Relaxed structures from a DFT study of SiHF2 adsorbed on Si-terminated tetragonal WSi2(112)

They can include metastable forms and reference structures, such as a clean host or a free molecule. Learned potentials proposed many of the starting structures, and made any amorphous part.

A slab (F2HSi61W24), relaxed in rev-vdW-DF2 with the first 48 atoms held:
88
Lattice="12.8777 0 0 -3.2607 9.6582 0 0 0 25" pbc="T T F"
Si 3.079 3.092 6
Si 9.518 3.092 6
Si -0.154 6.311 6
Si 6.285 6.311 6
Si 3.051 9.531 6
Si 9.49 9.531 6
Si 5.51 2.3 6.67
Si 11.949 2.3 6.67
Si 2.276 5.519 6.67
Si 8.715 5.519 6.67
Si -0.957 8.739 6.67
Si 5.482 8.739 6.67
W 1.479 1.485 7.322
W 7.918 1.485 7.322
W 4.685 4.705 7.322
W 11.124 4.705 7.322
W 1.451 7.924 7.322
W 7.89 7.924 7.322
Si 3.887 0.671 7.973
Si 10.326 0.671 7.973
Si 0.654 3.89 7.973
Si 7.093 3.89 7.973
Si 3.86 7.109 7.973
Si 10.299 7.109 7.973
Si 3.085 3.098 8.643
Si 9.524 3.098 8.643
Si -0.148 6.317 8.643
Si 6.29 6.317 8.643
Si 3.057 9.537 8.643
Si 9.496 9.537 8.643
W 5.493 2.283 9.294
W 11.932 2.283 9.294
W 2.26 5.503 9.294
W 8.699 5.503 9.294
W -0.973 8.722 9.294
W 5.465 8.722 9.294
Si 1.462 1.468 9.946
Si 7.901 1.468 9.946
Si 4.668 4.688 9.946
Si 11.107 4.688 9.946
Si 1.435 7.907 9.946
Si 7.874 7.907 9.946
Si 3.893 0.676 10.616
Si 10.332 0.676 10.616
Si 0.66 3.896 10.616
Si 7.099 3.896 10.616
Si 3.866 7.115 10.616
Si 10.304 7.115 10.616
W 3.077 3.09 11.273
W 9.516 3.092 11.271
W -0.154 6.313 11.276
W 6.288 6.307 11.266
W 3.046 9.537 11.263
W 9.488 9.528 11.271
Si 5.506 2.296 11.875
Si 11.945 2.291 11.876
Si 2.276 5.517 11.875
Si 8.711 5.514 11.878
Si -0.956 8.731 11.878
Si 5.481 8.74 11.875
Si 1.448 1.467 12.769
Si 7.889 1.466 12.767
Si 4.65 4.695 12.784
Si 11.094 4.688 12.764
Si 1.435 7.907 12.775
Si 7.864 7.905 12.759
W 3.918 0.697 13.181
W 10.356 0.699 13.185
W 0.68 3.909 13.168
W 7.119 3.92 13.178
W 3.887 7.14 13.161
W 10.334 7.136 13.18
Si 3.039 3.107 13.889
Si 9.483 3.095 13.887
Si -0.173 6.293 13.888
Si 6.247 6.309 13.884
Si 3.027 9.528 13.879
Si 9.454 9.535 13.885
Si 5.476 2.425 14.376
Si 11.901 2.47 14.374
Si 8.68 5.658 14.383
Si 5.454 8.833 14.37
Si -1.022 8.905 14.379
Si 2.212 5.669 14.471
Si 2.263 5.649 16.817
F 3.562 4.83 17.302
F 0.987 4.891 17.433
H 2.327 6.997 17.449

A slab (F2HSi61W24), relaxed in rev-vdW-DF2 with the first 48 atoms held:
88
Lattice="12.8777 0 0 -3.2607 9.6582 0 0 0 25" pbc="T T F"
Si 3.079 3.092 6
Si 9.518 3.092 6
Si -0.154 6.311 6
Si 6.285 6.311 6
Si 3.051 9.531 6
Si 9.49 9.531 6
Si 5.51 2.3 6.67
Si 11.949 2.3 6.67
Si 2.276 5.519 6.67
Si 8.715 5.519 6.67
Si -0.957 8.739 6.67
Si 5.482 8.739 6.67
W 1.479 1.485 7.322
W 7.918 1.485 7.322
W 4.685 4.705 7.322
W 11.124 4.705 7.322
W 1.451 7.924 7.322
W 7.89 7.924 7.322
Si 3.887 0.671 7.973
Si 10.326 0.671 7.973
Si 0.654 3.89 7.973
Si 7.093 3.89 7.973
Si 3.86 7.109 7.973
Si 10.299 7.109 7.973
Si 3.085 3.098 8.643
Si 9.524 3.098 8.643
Si -0.148 6.317 8.643
Si 6.29 6.317 8.643
Si 3.057 9.537 8.643
Si 9.496 9.537 8.643
W 5.493 2.283 9.294
W 11.932 2.283 9.294
W 2.26 5.503 9.294
W 8.699 5.503 9.294
W -0.973 8.722 9.294
W 5.465 8.722 9.294
Si 1.462 1.468 9.946
Si 7.901 1.468 9.946
Si 4.668 4.688 9.946
Si 11.107 4.688 9.946
Si 1.435 7.907 9.946
Si 7.874 7.907 9.946
Si 3.893 0.676 10.616
Si 10.332 0.676 10.616
Si 0.66 3.896 10.616
Si 7.099 3.896 10.616
Si 3.866 7.115 10.616
Si 10.304 7.115 10.616
W 3.08 3.092 11.277
W 9.513 3.089 11.272
W -0.155 6.31 11.274
W 6.29 6.306 11.263
W 3.046 9.533 11.269
W 9.49 9.529 11.271
Si 5.502 2.299 11.876
Si 11.939 2.298 11.877
Si 2.273 5.517 11.879
Si 8.706 5.52 11.878
Si -0.962 8.738 11.876
Si 5.483 8.738 11.874
Si 1.466 1.452 12.758
Si 7.902 1.452 12.754
Si 4.669 4.689 12.768
Si 11.107 4.672 12.761
Si 1.445 7.89 12.766
Si 7.875 7.892 12.766
W 3.917 0.704 13.186
W 10.354 0.702 13.184
W 0.675 3.918 13.172
W 7.117 3.92 13.179
W 3.89 7.136 13.159
W 10.331 7.141 13.178
Si 9.521 3.045 13.889
Si 3.063 3.061 13.887
Si -0.137 6.252 13.892
Si 6.286 6.268 13.884
Si 3.057 9.472 13.888
Si 9.498 9.483 13.888
Si -0.707 2.206 14.369
Si 5.711 2.206 14.371
Si 8.921 5.426 14.377
Si -0.741 8.636 14.371
Si 5.629 8.665 14.362
Si 2.482 5.417 14.477
Si 2.341 5.365 16.817
F 1.423 6.583 17.334
H 1.796 4.111 17.411
F 3.803 5.598 17.446

A slab (F2HSi61W24), relaxed in rev-vdW-DF2 with the first 48 atoms held:
88
Lattice="12.8777 0 0 -3.2607 9.6582 0 0 0 25" pbc="T T F"
Si 3.079 3.092 6
Si 9.518 3.092 6
Si -0.154 6.311 6
Si 6.285 6.311 6
Si 3.051 9.531 6
Si 9.49 9.531 6
Si 5.51 2.3 6.67
Si 11.949 2.3 6.67
Si 2.276 5.519 6.67
Si 8.715 5.519 6.67
Si -0.957 8.739 6.67
Si 5.482 8.739 6.67
W 1.479 1.485 7.322
W 7.918 1.485 7.322
W 4.685 4.705 7.322
W 11.124 4.705 7.322
W 1.451 7.924 7.322
W 7.89 7.924 7.322
Si 3.887 0.671 7.973
Si 10.326 0.671 7.973
Si 0.654 3.89 7.973
Si 7.093 3.89 7.973
Si 3.86 7.109 7.973
Si 10.299 7.109 7.973
Si 3.085 3.098 8.643
Si 9.524 3.098 8.643
Si -0.148 6.317 8.643
Si 6.29 6.317 8.643
Si 3.057 9.537 8.643
Si 9.496 9.537 8.643
W 5.493 2.283 9.294
W 11.932 2.283 9.294
W 2.26 5.503 9.294
W 8.699 5.503 9.294
W -0.973 8.722 9.294
W 5.465 8.722 9.294
Si 1.462 1.468 9.946
Si 7.901 1.468 9.946
Si 4.668 4.688 9.946
Si 11.107 4.688 9.946
Si 1.435 7.907 9.946
Si 7.874 7.907 9.946
Si 3.893 0.676 10.616
Si 10.332 0.676 10.616
Si 0.66 3.896 10.616
Si 7.099 3.896 10.616
Si 3.866 7.115 10.616
Si 10.304 7.115 10.616
W 3.079 3.09 11.271
W 9.512 3.094 11.269
W -0.159 6.309 11.272
W 6.285 6.311 11.277
W 3.05 9.529 11.274
W 9.496 9.525 11.263
Si 5.504 2.299 11.876
Si 11.95 2.299 11.874
Si 2.267 5.517 11.877
Si 8.707 5.518 11.876
Si -0.966 8.739 11.878
Si 5.479 8.737 11.879
Si 1.464 1.453 12.766
Si 7.912 1.451 12.766
Si 4.672 4.672 12.758
Si 11.107 4.671 12.754
Si 1.435 7.891 12.761
Si 7.875 7.908 12.767
W 3.919 0.702 13.178
W 10.356 0.697 13.159
W 0.682 3.921 13.184
W 7.123 3.924 13.186
W 3.881 7.137 13.172
W 10.322 7.139 13.179
Si 3.086 3.044 13.888
Si 9.523 3.034 13.888
Si -0.151 6.264 13.889
Si 6.268 6.28 13.888
Si 3.068 9.471 13.891
Si 9.492 9.487 13.884
Si 5.726 2.196 14.37
Si 12.096 2.225 14.362
Si 2.498 5.425 14.37
Si 8.917 5.425 14.371
Si -0.751 8.645 14.377
Si 5.688 8.636 14.477
Si 5.533 8.585 16.817
F 7.834 0.117 17.323
H 5.019 7.316 17.409
F 6.981 8.864 17.458

A slab (F2HSi61W24), relaxed in rev-vdW-DF2 with the first 48 atoms held:
88
Lattice="12.8777 0 0 -3.2607 9.6582 0 0 0 25" pbc="T T F"
Si 3.079 3.092 6
Si 9.518 3.092 6
Si -0.154 6.311 6
Si 6.285 6.311 6
Si 3.051 9.531 6
Si 9.49 9.531 6
Si 5.51 2.3 6.67
Si 11.949 2.3 6.67
Si 2.276 5.519 6.67
Si 8.715 5.519 6.67
Si -0.957 8.739 6.67
Si 5.482 8.739 6.67
W 1.479 1.485 7.322
W 7.918 1.485 7.322
W 4.685 4.705 7.322
W 11.124 4.705 7.322
W 1.451 7.924 7.322
W 7.89 7.924 7.322
Si 3.887 0.671 7.973
Si 10.326 0.671 7.973
Si 0.654 3.89 7.973
Si 7.093 3.89 7.973
Si 3.86 7.109 7.973
Si 10.299 7.109 7.973
Si 3.085 3.098 8.643
Si 9.524 3.098 8.643
Si -0.148 6.317 8.643
Si 6.29 6.317 8.643
Si 3.057 9.537 8.643
Si 9.496 9.537 8.643
W 5.493 2.283 9.294
W 11.932 2.283 9.294
W 2.26 5.503 9.294
W 8.699 5.503 9.294
W -0.973 8.722 9.294
W 5.465 8.722 9.294
Si 1.462 1.468 9.946
Si 7.901 1.468 9.946
Si 4.668 4.688 9.946
Si 11.107 4.688 9.946
Si 1.435 7.907 9.946
Si 7.874 7.907 9.946
Si 3.893 0.676 10.616
Si 10.332 0.676 10.616
Si 0.66 3.896 10.616
Si 7.099 3.896 10.616
Si 3.866 7.115 10.616
Si 10.304 7.115 10.616
W 3.078 3.09 11.274
W 9.524 3.086 11.263
W -0.154 6.309 11.271
W 6.279 6.314 11.269
W 3.052 9.531 11.277
W 9.486 9.528 11.272
Si 5.506 2.298 11.879
Si 11.939 2.3 11.878
Si 2.271 5.518 11.876
Si 8.717 5.518 11.874
Si -0.967 8.737 11.877
Si 5.474 8.738 11.876
Si 1.462 1.453 12.761
Si 7.902 1.47 12.768
Si 4.678 4.67 12.767
Si 11.108 4.673 12.766
Si 1.438 7.891 12.758
Si 7.874 7.891 12.754
W 3.908 0.698 13.172
W 10.35 0.7 13.179
W 0.686 3.921 13.178
W 7.123 3.916 13.159
W 3.89 7.143 13.186
W 10.327 7.141 13.184
Si 3.096 3.032 13.891
Si 9.519 3.049 13.884
Si -0.147 6.264 13.888
Si 6.29 6.253 13.888
Si 3.035 9.499 13.888
Si 9.493 9.484 13.889
Si -0.724 2.207 14.377
Si 2.491 5.417 14.371
Si 8.862 5.445 14.362
Si -0.736 8.646 14.37
Si 5.683 8.645 14.371
Si 5.715 2.198 14.477
Si 5.572 2.151 16.817
F 4.66 3.375 17.329
H 5.018 0.901 17.413
F 7.034 2.377 17.447

A slab (F2HSi61W24), relaxed in rev-vdW-DF2 with the first 48 atoms held:
88
Lattice="12.8777 0 0 -3.2607 9.6582 0 0 0 25" pbc="T T F"
Si 3.079 3.092 6
Si 9.518 3.092 6
Si -0.154 6.311 6
Si 6.285 6.311 6
Si 3.051 9.531 6
Si 9.49 9.531 6
Si 5.51 2.3 6.67
Si 11.949 2.3 6.67
Si 2.276 5.519 6.67
Si 8.715 5.519 6.67
Si -0.957 8.739 6.67
Si 5.482 8.739 6.67
W 1.479 1.485 7.322
W 7.918 1.485 7.322
W 4.685 4.705 7.322
W 11.124 4.705 7.322
W 1.451 7.924 7.322
W 7.89 7.924 7.322
Si 3.887 0.671 7.973
Si 10.326 0.671 7.973
Si 0.654 3.89 7.973
Si 7.093 3.89 7.973
Si 3.86 7.109 7.973
Si 10.299 7.109 7.973
Si 3.085 3.098 8.643
Si 9.524 3.098 8.643
Si -0.148 6.317 8.643
Si 6.29 6.317 8.643
Si 3.057 9.537 8.643
Si 9.496 9.537 8.643
W 5.493 2.283 9.294
W 11.932 2.283 9.294
W 2.26 5.503 9.294
W 8.699 5.503 9.294
W -0.973 8.722 9.294
W 5.465 8.722 9.294
Si 1.462 1.468 9.946
Si 7.901 1.468 9.946
Si 4.668 4.688 9.946
Si 11.107 4.688 9.946
Si 1.435 7.907 9.946
Si 7.874 7.907 9.946
Si 3.893 0.676 10.616
Si 10.332 0.676 10.616
Si 0.66 3.896 10.616
Si 7.099 3.896 10.616
Si 3.866 7.115 10.616
Si 10.304 7.115 10.616
W 3.073 3.094 11.268
W 9.518 3.09 11.271
W -0.154 6.311 11.277
W 6.28 6.309 11.272
W 3.057 9.525 11.263
W 9.489 9.529 11.274
Si 5.511 2.299 11.874
Si 11.943 2.299 11.876
Si 2.268 5.518 11.877
Si 8.706 5.517 11.877
Si -0.96 8.737 11.878
Si 5.473 8.739 11.878
Si 1.473 1.451 12.766
Si 7.903 1.453 12.766
Si 4.668 4.671 12.754
Si 11.11 4.672 12.759
Si 1.435 7.908 12.768
Si 7.874 7.892 12.762
W 3.917 0.697 13.159
W 10.358 0.702 13.178
W 0.684 3.924 13.186
W 7.121 3.921 13.184
W 3.884 7.139 13.179
W 10.32 7.136 13.172
Si 3.084 3.034 13.888
Si 9.525 3.045 13.888
Si -0.17 6.28 13.887
Si 6.288 6.265 13.889
Si 3.053 9.487 13.884
Si 9.508 9.471 13.892
Si -0.715 2.198 14.371
Si 5.656 2.226 14.362
Si 2.478 5.426 14.371
Si 8.935 5.427 14.37
Si 5.686 8.647 14.377
Si -0.754 8.638 14.477
Si -0.878 8.589 16.817
F 1.503 0.174 17.341
H -1.451 7.351 17.419
F 0.597 8.784 17.432
